Relaxed structures from a DFT study of interstitial H near the interface of SiO2 on the polar faces of GaN

They can include metastable forms and reference structures, such as a clean host or a free molecule. Learned potentials proposed many of the starting structures, and made any amorphous part.

A periodic cell (Ga79H7N75O73Si33, net moment 1 μB), relaxed in r2SCAN:
267
Lattice="11.4786 0 0 -0.4415 11.4701 0 0.483 -0.349 25.1699" pbc="T T T"
N 5.543 8.538 0.418
N 2.287 8.88 0.429
N 8.46 7.22 0.513
N 4.58 11.21 0.532
N 9.377 4.212 0.713
N 6.277 4.786 0.747
N 3.197 5.714 0.715
N 0.13 6.501 0.726
N 1.876 0.486 0.844
N 0.984 3.48 0.847
N 10.705 9.584 0.83
N 7.785 10.437 0.828
N 10.325 1.225 0.9
N 7.223 1.912 0.887
H 5.344 7.589 0.881
N 4.101 2.754 0.969
Ga 4.032 9.482 1.17
Ga 6.756 0.115 1.349
Ga 3.705 0.922 1.329
Ga 7.995 5.449 1.283
Ga 1.898 7.076 1.279
Ga 10.263 7.75 1.259
Ga 7.287 8.647 1.297
Ga 1.018 10.113 1.325
Ga 8.981 2.453 1.442
Ga 2.726 3.991 1.437
Ga 11.116 4.763 1.369
Ga 0.56 1.723 1.514
Ga 5.893 3.12 1.537
Ga 4.968 5.96 1.49
Ga 9.484 10.938 1.507
N 10.241 7.776 3.247
N 7.18 8.533 3.245
N 4.087 9.307 3.173
N 6.744 0.107 3.322
N 3.672 0.882 3.319
N 11.139 4.723 3.328
N 8.044 5.487 3.272
N 1.893 7.038 3.261
N 1.016 10.068 3.283
N 0.574 1.672 3.43
N 8.946 2.434 3.396
N 5.865 3.161 3.45
N 2.746 3.961 3.373
N 4.959 6.172 3.418
N 9.415 10.847 3.425
Ga 0.109 6.523 3.912
Ga 8.492 7.256 3.932
Ga 5.401 8.014 3.88
Ga 2.348 8.81 3.922
Ga 4.54 11.068 3.945
Ga 1.909 0.373 3.969
Ga 10.281 1.168 4.039
Ga 7.189 1.876 4.015
Ga 4.073 2.667 4.008
Ga 0.984 3.467 4.011
Ga 9.369 4.237 3.973
Ga 6.325 4.953 4.03
Ga 3.177 5.743 3.995
Ga 10.736 9.538 3.953
Ga 7.625 10.309 3.964
N 1.889 0.369 5.922
N 0.987 3.448 5.94
N 9.365 4.232 5.924
N 3.205 5.743 5.931
N 0.115 6.512 5.885
N 8.494 7.264 5.899
N 5.417 8.032 5.872
N 2.345 8.816 5.887
N 10.741 9.545 5.905
N 7.628 10.307 5.921
N 4.539 11.073 5.914
N 10.278 1.151 5.982
N 7.169 1.894 5.952
N 4.068 2.678 5.96
N 6.306 4.974 5.965
Ga 8.931 2.439 6.549
Ga 11.14 4.72 6.542
Ga 1.892 7.031 6.517
Ga 10.258 7.78 6.541
Ga 6.748 0.108 6.572
Ga 3.647 0.875 6.559
Ga 0.588 1.657 6.576
Ga 5.851 3.19 6.574
Ga 2.739 3.973 6.578
Ga 8.053 5.497 6.608
Ga 4.975 6.256 6.569
Ga 7.174 8.531 6.565
Ga 4.11 9.293 6.565
Ga 1.011 10.067 6.576
Ga 9.405 10.805 6.551
N 1.92 7.032 8.443
N 6.758 0.117 8.53
N 3.638 0.881 8.512
N 0.6 1.65 8.533
N 8.914 2.437 8.476
N 5.837 3.205 8.518
N 2.711 3.989 8.515
N 11.135 4.698 8.486
N 4.982 6.256 8.539
N 10.254 7.781 8.496
N 7.189 8.539 8.534
N 4.122 9.296 8.543
N 9.426 10.793 8.501
N 8.029 5.493 8.57
N 1.01 10.075 8.556
Ga 10.261 1.155 9.025
Ga 0.151 6.505 9.009
Ga 7.159 1.926 9.143
Ga 4.043 2.706 9.077
Ga 9.367 4.203 9.143
Ga 2.331 8.78 9.148
Ga 4.539 11.11 9.132
Ga 1.902 0.378 9.234
Ga 0.968 3.441 9.2
Ga 6.257 4.966 9.244
Ga 3.208 5.756 9.183
Ga 8.504 7.269 9.208
Ga 5.453 8.009 9.21
Ga 10.741 9.526 9.212
Ga 7.666 10.32 9.175
N 10.226 1.167 10.902
N 0.219 6.506 10.874
N 3.98 2.741 10.96
N 7.12 1.937 11.091
N 9.351 4.189 11.081
N 3.22 5.75 11.108
N 2.369 8.784 11.096
N 7.734 10.349 11.124
N 4.53 11.133 11.118
N 0.893 3.413 11.223
N 8.503 7.256 11.186
N 5.48 8.035 11.233
N 1.923 0.391 11.291
N 6.21 4.939 11.259
N 10.786 9.471 11.255
Ga 4.123 9.323 11.493
Ga 11.1 4.827 11.615
Ga 6.794 0.142 11.711
Ga 0.427 1.556 11.715
Ga 8.916 2.399 11.677
Ga 5.715 3.102 11.735
Ga 10.344 7.58 11.678
Ga 9.532 10.89 11.688
Ga 3.742 1.029 11.75
Ga 2.713 3.984 11.802
Ga 8.01 5.434 11.777
Ga 1.888 6.984 11.793
Ga 7.264 8.602 11.9
Ga 1.091 10.019 11.921
Ga 4.909 6.251 11.963
O 10.627 6.031 13.063
O 10.955 0.311 13.196
O 4.884 2.033 13.216
H 2.727 3.929 13.326
H 1.675 6.927 13.302
O 8.934 1.978 13.442
O 6.643 -0.171 13.454
O 8.175 5.3 13.568
O 7.395 8.927 13.695
O 1.476 9.771 13.666
O 4.805 6.367 13.789
Si 9.599 5.571 14.249
Si 9.821 0.916 14.264
Si 7.068 10.348 14.417
Si 4.963 2.422 14.818
O 8.496 11.109 14.761
O 6.061 3.637 14.874
O 3.178 8.084 14.905
Si 2.393 9.498 14.948
O 10.132 4.239 14.968
O 3.547 10.653 14.971
Si 3.937 6.671 15.118
O 3.512 2.912 15.334
O 2.816 5.489 15.314
O 9.626 6.825 15.276
O 10.583 1.671 15.474
O 0.98 3.501 15.677
O 6.097 10.237 15.727
O 5.439 1.203 15.755
Si 10.893 3.199 15.937
Si 2.492 4.025 15.923
O 7.374 5.841 16.036
Si 4.737 11.085 15.993
Si 6.781 4.313 16.165
O 1.536 9.564 16.304
Si 8.522 6.948 16.439
O 4.79 6.781 16.534
O 8.189 8.527 16.649
O 7.908 3.293 16.704
O 10.498 9.886 16.857
O 5.627 4.44 17.303
O 10.355 3.348 17.476
O 2.628 4.117 17.507
Si 0.493 9.607 17.509
Si 9.018 9.657 17.485
O 4.222 10.817 17.503
O 8.104 10.98 17.68
Si 5.274 5.933 17.854
O 9.121 6.479 17.868
Si 8.823 3.204 18.049
O 0.52 8.187 18.31
O 0.916 10.814 18.524
O 6.605 6.432 18.686
O 8.573 1.822 18.832
Si 2.743 4.875 18.909
O 4.064 5.822 18.915
Si 4.871 -0.17 19.037
Si 8.005 0.32 18.993
O 9.365 9.195 19.006
O 6.415 0.282 19.147
O 8.361 4.367 19.09
Si 8.141 5.976 19.062
O 1.455 5.815 19.18
O 3.987 1.166 19.308
Si 0.993 7.309 19.59
O 2.882 3.669 19.952
O 4.022 10.049 20.014
Si 1.188 -0.129 20.056
O 2.273 8.045 20.248
O 1.631 1.411 20.288
Si 3.108 2.116 20.297
O 8.141 11.079 20.339
Si 9.425 10.106 20.355
O 8.605 6.624 20.459
O 10.687 11.106 20.467
O 11.238 7.138 20.646
Si 2.863 9.382 20.945
O 1.671 10.469 21.05
Si 9.779 7.37 21.294
O 9.483 8.955 21.474
O 3.921 2.244 21.686
O 5.335 0.099 22.271
O 3.215 8.943 22.482
Si 4.813 1.514 22.799
O 9.686 6.763 22.82
O 5.797 9.006 23.002
O 4.962 4.546 23.485
O 2.38 5.171 23.52
O 1.065 7.695 23.525
O 6.032 2.264 23.567
O 9.767 2.261 23.623
O 8.378 4.466 23.643
O 11.092 4.598 23.564
O 6.996 6.616 23.628
Ga 5.628 10.689 23.65
O 1.127 1.243 23.724
O 7.801 -0.248 23.776
Si 2.244 8.737 23.783
O 8.369 8.66 23.844
O 9.942 10.697 23.78
O 3.696 1.048 23.945
Ga 0.778 5.927 23.93
O 4.351 6.993 23.866
Si 8.555 7.064 23.937
Si 5.801 7.715 23.884
O 1.609 10.237 23.866
Ga 6.618 4.009 23.967
Ga 10.864 0.936 24.096
Si 9.799 3.8 24.059
Si 3.828 5.456 24.092
Si 8.49 10.204 24.226
Si 2.301 0.311 24.254
H 7.671 1.553 25.031
H 1.471 3.064 24.994
H 11.135 9.353 24.983
H 4.678 2.434 25.124

A periodic cell (Ga79H7N75O73Si33, charge -1), relaxed in r2SCAN:
267
Lattice="11.4786 0 0 -0.4415 11.4701 0 0.483 -0.349 25.1699" pbc="T T T"
N 2.222 8.937 0.308
N 8.493 7.204 0.506
N 3.228 5.637 0.627
N 5.507 8.04 0.623
N 4.575 11.057 0.622
N 9.382 4.201 0.723
N 6.226 4.906 0.745
N 0.187 6.512 0.736
N 1.871 0.475 0.832
N 10.684 9.582 0.833
N 7.723 10.377 0.85
N 10.302 1.203 0.921
N 7.186 1.929 0.91
N 0.993 3.472 0.861
N 4.114 2.684 0.98
Ga 4.027 9.225 1.238
Ga 7.997 5.449 1.264
Ga 2.017 7.108 1.281
Ga 10.29 7.736 1.256
Ga 7.229 8.561 1.313
Ga 1.013 10.101 1.296
Ga 6.731 0.107 1.387
Ga 3.716 0.844 1.352
Ga 8.965 2.448 1.446
Ga 2.764 3.971 1.413
Ga 11.137 4.777 1.365
Ga 4.94 6.267 1.353
Ga 0.554 1.713 1.509
Ga 5.87 3.205 1.523
Ga 9.443 10.905 1.507
H 3.527 7.659 1.867
N 3.67 0.9 3.342
N 11.132 4.725 3.331
N 8.049 5.503 3.263
N 4.984 6.259 3.322
N 1.836 7.03 3.333
N 10.238 7.78 3.254
N 7.184 8.546 3.279
N 4.102 9.377 3.3
N 1.021 10.07 3.272
N 6.751 0.136 3.356
N 0.579 1.68 3.432
N 8.945 2.444 3.401
N 5.862 3.2 3.444
N 2.76 3.985 3.361
N 9.414 10.852 3.432
Ga 3.2 5.785 3.944
Ga 0.092 6.521 3.931
Ga 8.494 7.271 3.932
Ga 5.398 8.064 3.917
Ga 2.353 8.806 3.93
Ga 10.743 9.54 3.941
Ga 1.909 0.373 3.962
Ga 10.282 1.177 4.028
Ga 7.184 1.91 4.009
Ga 4.072 2.691 3.993
Ga 0.996 3.485 3.992
Ga 9.365 4.248 3.961
Ga 6.303 5.009 3.976
Ga 7.625 10.321 3.97
Ga 4.545 11.107 3.987
N 1.889 0.381 5.926
N 0.991 3.465 5.934
N 9.362 4.246 5.923
N 6.299 5.004 5.936
N 3.224 5.762 5.906
N 0.104 6.519 5.914
N 8.496 7.28 5.908
N 5.421 8.051 5.908
N 2.342 8.832 5.912
N 10.742 9.557 5.906
N 7.629 10.326 5.936
N 10.28 1.166 5.981
N 7.169 1.919 5.955
N 4.07 2.697 5.956
N 4.544 11.106 5.959
Ga 8.932 2.455 6.539
Ga 11.138 4.729 6.538
Ga 1.897 7.038 6.498
Ga 10.258 7.793 6.544
Ga 9.41 10.819 6.543
Ga 6.754 0.134 6.577
Ga 3.644 0.9 6.561
Ga 0.59 1.674 6.562
Ga 5.851 3.219 6.553
Ga 2.745 3.998 6.555
Ga 8.046 5.511 6.591
Ga 4.977 6.274 6.569
Ga 7.179 8.548 6.57
Ga 4.107 9.315 6.567
Ga 1.01 10.08 6.575
N 1.925 7.04 8.437
N 6.764 0.136 8.541
N 3.637 0.901 8.52
N 0.602 1.665 8.528
N 8.917 2.45 8.473
N 5.84 3.224 8.51
N 2.714 4.007 8.504
N 11.136 4.708 8.488
N 4.985 6.269 8.544
N 10.255 7.796 8.505
N 7.194 8.554 8.546
N 9.43 10.808 8.502
N 8.029 5.506 8.565
N 4.124 9.312 8.556
N 1.011 10.089 8.561
Ga 10.264 1.17 9.017
Ga 0.156 6.517 8.998
Ga 7.161 1.946 9.135
Ga 4.045 2.727 9.067
Ga 9.368 4.216 9.133
Ga 2.331 8.79 9.137
Ga 4.542 11.128 9.124
Ga 1.902 0.393 9.226
Ga 0.974 3.455 9.186
Ga 6.26 4.981 9.239
Ga 3.21 5.77 9.178
Ga 8.506 7.28 9.203
Ga 5.456 8.023 9.205
Ga 10.742 9.541 9.207
Ga 7.671 10.337 9.172
N 10.23 1.18 10.899
N 0.223 6.518 10.868
N 3.984 2.757 10.955
N 7.124 1.952 11.089
N 9.354 4.2 11.076
N 3.224 5.762 11.107
N 2.369 8.793 11.092
N 7.738 10.362 11.125
N 4.533 11.147 11.116
N 0.9 3.426 11.216
N 8.507 7.264 11.188
N 5.483 8.046 11.236
N 1.925 0.403 11.291
N 6.214 4.951 11.259
N 10.789 9.483 11.255
Ga 4.124 9.335 11.477
Ga 11.104 4.838 11.602
Ga 6.796 0.155 11.703
Ga 3.744 1.042 11.736
Ga 0.433 1.572 11.703
Ga 8.92 2.411 11.671
Ga 5.718 3.116 11.728
Ga 10.348 7.593 11.667
Ga 9.536 10.903 11.682
Ga 2.716 3.997 11.798
Ga 8.015 5.443 11.772
Ga 1.891 6.996 11.787
Ga 7.269 8.614 11.892
Ga 1.095 10.03 11.913
Ga 4.912 6.263 11.96
O 10.638 6.029 13.062
O 10.959 0.319 13.195
O 4.886 2.039 13.212
H 2.727 3.94 13.323
H 1.681 6.933 13.297
O 6.654 -0.154 13.45
O 8.944 1.994 13.44
O 8.184 5.295 13.564
O 7.406 8.938 13.688
O 1.479 9.767 13.659
O 4.807 6.363 13.791
Si 9.607 5.574 14.244
Si 9.827 0.926 14.259
Si 7.077 10.359 14.407
Si 4.966 2.42 14.812
O 8.501 11.121 14.76
O 6.068 3.631 14.875
O 3.181 8.08 14.91
Si 2.396 9.495 14.938
O 10.139 4.25 14.981
O 3.553 10.647 14.958
Si 3.942 6.668 15.121
O 3.517 2.91 15.333
O 2.822 5.487 15.329
O 9.625 6.832 15.266
O 10.589 1.677 15.473
O 0.987 3.503 15.686
O 6.106 10.236 15.714
O 5.438 1.198 15.75
Si 10.899 3.203 15.942
Si 2.501 4.02 15.933
O 7.378 5.836 16.029
Si 4.742 11.078 15.98
Si 6.788 4.308 16.163
O 1.537 9.566 16.292
Si 8.524 6.943 16.433
O 4.799 6.779 16.535
O 7.916 3.289 16.705
O 8.182 8.519 16.653
O 10.495 9.863 16.835
O 5.635 4.436 17.301
O 10.361 3.345 17.481
O 2.643 4.097 17.518
Si 0.491 9.601 17.495
Si 9.019 9.65 17.48
O 4.234 10.794 17.487
O 8.109 10.976 17.672
Si 5.283 5.929 17.854
O 9.13 6.467 17.855
Si 8.828 3.2 18.052
O 0.534 8.184 18.299
O 0.894 10.829 18.49
O 6.617 6.43 18.678
O 8.58 1.816 18.829
Si 2.757 4.861 18.92
O 4.075 5.812 18.914
Si 4.875 -0.178 19.019
Si 8.009 0.314 18.988
O 9.376 9.197 18.999
O 6.418 0.282 19.131
O 8.366 4.365 19.089
Si 8.152 5.976 19.059
O 1.466 5.803 19.171
O 3.985 1.159 19.255
Si 1.008 7.303 19.582
Si 1.188 -0.129 20.031
O 2.908 3.656 19.963
O 4.034 10.052 20.007
O 2.301 8.031 20.217
O 1.652 1.403 20.278
Si 3.137 2.095 20.287
O 8.14 11.067 20.33
O 8.62 6.636 20.444
Si 9.435 10.106 20.352
O 10.684 11.124 20.446
O 11.247 7.135 20.626
Si 2.872 9.371 20.933
O 1.662 10.441 20.994
Si 9.795 7.367 21.296
O 9.508 8.956 21.466
O 3.99 2.174 21.648
O 5.341 0.025 22.363
O 3.207 8.95 22.466
Si 4.842 1.474 22.819
O 9.687 6.751 22.806
O 5.777 8.942 23.306
O 4.947 4.485 23.38
O 2.346 5.117 23.448
O 1.035 7.702 23.453
O 6.049 2.244 23.587
O 9.779 2.255 23.622
O 8.376 4.428 23.647
O 11.083 4.619 23.591
O 7.022 6.565 23.599
Si 2.189 8.776 23.749
O 7.761 -0.261 23.816
O 1.104 1.277 23.756
O 4.331 6.903 23.81
O 8.374 8.641 23.838
O 1.547 10.287 23.764
Ga 5.576 10.648 23.802
O 9.899 10.689 23.808
O 3.677 1.066 23.939
Ga 0.799 5.942 23.941
Si 8.563 7.049 23.936
Ga 6.6 4.03 23.964
Si 3.802 5.371 24.023
Si 5.787 7.565 24.046
Ga 10.847 0.919 24.12
Si 9.805 3.791 24.07
Si 2.282 0.323 24.244
Si 8.445 10.181 24.248
H 1.47 3.057 25.008
H 11.106 9.347 24.986
H 7.637 1.553 25.054
H 4.683 2.361 25.136

A periodic cell (Ga79H7N75O73Si33, charge -1), relaxed in r2SCAN:
267
Lattice="11.4786 0 0 -0.4415 11.4701 0 0.483 -0.349 25.1699" pbc="T T T"
N 8.492 7.237 0.501
N 9.402 4.183 0.687
N 6.252 4.893 0.733
N 4.608 11.098 0.689
N 1.936 0.356 0.814
N 1.04 3.438 0.842
N 3.215 5.725 0.787
N 0.145 6.486 0.76
N 5.464 8.078 0.827
N 10.759 9.56 0.846
N 10.375 1.183 0.885
N 7.228 1.93 0.904
N 2.375 8.769 0.939
N 7.754 10.385 0.884
N 4.13 2.697 1
Ga 8.027 5.445 1.231
Ga 10.283 7.736 1.283
Ga 6.771 0.124 1.416
Ga 3.736 0.853 1.4
Ga 9.022 2.426 1.414
Ga 11.149 4.729 1.355
Ga 5.009 6.23 1.4
Ga 1.899 7.039 1.423
Ga 7.238 8.577 1.369
Ga 4.094 9.343 1.393
Ga 1.092 10.009 1.42
Ga 0.642 1.648 1.462
Ga 5.906 3.197 1.514
Ga 2.788 3.986 1.458
Ga 9.504 10.887 1.493
N 11.166 4.711 3.327
N 8.081 5.496 3.25
N 10.278 7.772 3.282
N 7.232 8.54 3.329
N 6.776 0.129 3.383
N 3.696 0.88 3.38
N 0.621 1.668 3.402
N 8.983 2.43 3.38
N 5.894 3.191 3.443
N 2.792 3.963 3.399
N 5.007 6.253 3.366
N 1.905 6.993 3.404
N 4.151 9.326 3.388
N 1.021 10.08 3.392
N 9.444 10.846 3.428
Ga 1.928 0.373 4.013
Ga 10.324 1.17 4.017
Ga 7.221 1.907 4.013
Ga 4.111 2.673 4.016
Ga 1.02 3.463 3.998
Ga 9.393 4.235 3.953
Ga 6.34 4.996 3.987
Ga 3.247 5.747 4.006
Ga 0.127 6.501 3.958
Ga 8.534 7.254 3.955
Ga 5.457 8.041 3.98
Ga 2.369 8.803 3.959
Ga 10.754 9.539 3.992
Ga 7.664 10.323 3.991
Ga 4.577 11.088 4.026
N 1.012 3.456 5.943
N 9.389 4.239 5.92
N 6.329 4.995 5.947
N 0.131 6.51 5.933
N 8.524 7.268 5.93
N 2.366 8.823 5.948
N 10.755 9.55 5.949
N 1.911 0.385 5.968
N 10.309 1.163 5.978
N 7.198 1.916 5.961
N 4.099 2.69 5.977
N 3.256 5.749 5.954
N 5.455 8.038 5.957
N 7.656 10.323 5.957
N 4.568 11.098 5.989
Ga 8.962 2.45 6.544
Ga 1.923 7.03 6.526
Ga 6.781 0.132 6.591
Ga 3.669 0.896 6.585
Ga 0.609 1.673 6.588
Ga 5.88 3.214 6.567
Ga 2.765 3.984 6.577
Ga 11.161 4.72 6.552
Ga 8.074 5.5 6.606
Ga 5.011 6.261 6.603
Ga 10.282 7.783 6.569
Ga 7.213 8.544 6.596
Ga 4.13 9.304 6.594
Ga 1.032 10.074 6.597
Ga 9.432 10.823 6.566
N 3.654 0.9 8.539
N 8.938 2.452 8.481
N 5.859 3.227 8.523
N 2.726 4.005 8.522
N 11.152 4.708 8.503
N 1.942 7.038 8.464
N 10.274 7.793 8.526
N 9.448 10.814 8.521
N 6.783 0.137 8.552
N 0.616 1.668 8.552
N 8.048 5.502 8.58
N 5.006 6.266 8.571
N 7.216 8.554 8.567
N 4.143 9.309 8.581
N 1.028 10.088 8.585
Ga 10.28 1.173 9.038
Ga 0.174 6.515 9.021
Ga 7.18 1.948 9.141
Ga 4.061 2.728 9.073
Ga 4.559 11.128 9.134
Ga 1.917 0.394 9.243
Ga 0.988 3.458 9.209
Ga 9.386 4.216 9.151
Ga 3.228 5.768 9.197
Ga 8.525 7.277 9.219
Ga 5.475 8.023 9.226
Ga 2.349 8.789 9.16
Ga 10.756 9.542 9.222
Ga 7.691 10.338 9.185
Ga 6.279 4.982 9.259
N 10.24 1.188 10.92
N 0.234 6.523 10.891
N 3.99 2.765 10.956
N 7.135 1.961 11.092
N 9.364 4.207 11.097
N 3.236 5.767 11.124
N 2.385 8.798 11.116
N 7.751 10.368 11.134
N 4.541 11.155 11.118
N 0.908 3.435 11.241
N 8.519 7.266 11.197
N 1.933 0.408 11.31
N 6.22 4.962 11.281
N 5.494 8.051 11.254
N 10.791 9.489 11.261
Ga 4.14 9.346 11.493
Ga 11.112 4.849 11.629
Ga 6.806 0.162 11.696
Ga 3.753 1.05 11.737
Ga 0.442 1.58 11.722
Ga 8.926 2.417 11.687
Ga 5.726 3.125 11.723
Ga 10.357 7.601 11.686
Ga 9.544 10.909 11.7
Ga 2.729 4.003 11.81
Ga 8.022 5.451 11.788
Ga 1.904 6.999 11.808
Ga 7.281 8.615 11.892
Ga 1.095 10.031 11.916
Ga 4.914 6.275 11.989
O 10.628 6.063 13.079
O 10.945 0.325 13.22
O 4.892 2.064 13.194
H 2.751 3.948 13.335
H 1.696 6.914 13.316
O 6.637 -0.185 13.432
O 8.918 1.99 13.452
O 8.176 5.315 13.583
O 7.425 8.923 13.688
O 1.389 9.721 13.666
O 4.752 6.42 13.818
Si 9.803 0.927 14.274
Si 9.599 5.595 14.259
Si 7.065 10.339 14.394
Si 4.958 2.455 14.786
O 3.524 10.648 14.837
O 8.47 11.122 14.765
O 6.027 3.69 14.862
Si 2.338 9.516 14.932
O 10.149 4.257 14.955
O 3.09 8.086 14.988
Si 3.883 6.686 15.156
O 3.503 2.898 15.329
O 9.602 6.834 15.301
O 2.795 5.473 15.357
O 10.545 1.684 15.498
O 5.468 1.209 15.662
O 0.972 3.478 15.685
O 6.057 10.209 15.672
Si 10.878 3.212 15.94
Si 2.482 3.997 15.944
Si 4.713 11.098 15.861
O 7.305 5.902 16.023
Si 6.74 4.367 16.155
O 1.492 9.696 16.285
Si 8.47 6.984 16.433
O 4.729 6.797 16.577
O 8.134 8.562 16.623
O 7.891 3.364 16.678
O 10.403 9.984 16.733
O 5.589 4.456 17.301
Si 0.364 9.612 17.412
Si 8.951 9.73 17.417
O 4.145 10.895 17.351
O 10.332 3.397 17.472
O 2.619 4.041 17.532
O 8.006 11.028 17.608
Si 5.202 5.929 17.886
O 9.036 6.514 17.872
Si 8.795 3.252 18.03
O 0.26 8.09 18.012
O 0.756 10.723 18.543
O 6.528 6.431 18.722
O 8.552 1.857 18.783
Si 4.788 -0.025 18.853
Si 7.927 0.377 18.922
Si 2.653 4.849 18.916
O 3.984 5.785 18.934
O 9.349 9.304 18.936
O 6.333 0.406 19.023
O 3.907 1.315 19.095
O 8.319 4.392 19.086
O 1.339 5.795 19.066
Si 8.075 5.998 19.073
Si 0.837 7.318 19.326
O 2.157 8.18 19.663
O 3.917 10.206 19.806
O 2.747 3.677 20.012
Si 1.098 -0.173 20.069
O 1.625 1.341 20.27
Si 3.07 2.109 20.251
Si 9.34 10.169 20.318
O 8.031 11.112 20.265
O 8.566 6.645 20.455
O 11.181 7.249 20.509
O 10.589 11.177 20.502
Si 2.782 9.354 20.576
O 1.575 10.352 21.004
Si 9.744 7.426 21.255
O 9.384 8.999 21.41
O 3.98 2.101 21.576
O 3.305 8.595 21.876
O 5.332 -0.007 22.408
Si 4.829 1.465 22.795
O 9.692 6.852 22.79
O 4.855 4.608 23.334
O 1.23 7.669 23.423
Si 2.669 8.382 23.351
O 6.001 2.324 23.514
O 11.03 4.718 23.55
O 5.599 8.843 23.511
O 1.209 0.564 23.55
O 10.044 2.25 23.568
O 8.36 4.291 23.604
O 7.046 6.603 23.614
O 2.324 4.998 23.667
O 3.816 7.192 23.849
O 8.277 8.693 23.832
O 2.564 9.957 23.85
O 9.851 10.662 23.805
O 7.693 -0.261 23.867
Ga 6.543 4.094 23.905
Si 8.558 7.129 23.925
Ga 5.521 10.6 23.86
O 3.691 1.116 23.957
Si 9.833 3.771 24.024
Ga 0.804 5.95 23.968
Ga 10.985 0.825 24.083
Si 3.772 5.482 24.145
Si 2.535 0.007 24.215
Si 5.693 7.436 24.24
Si 8.406 10.208 24.281
H 5.348 6.054 24.648
H 7.655 1.538 25.049
H 1.587 3.116 24.989
H 11.222 9.301 24.995
H 4.659 2.346 25.151
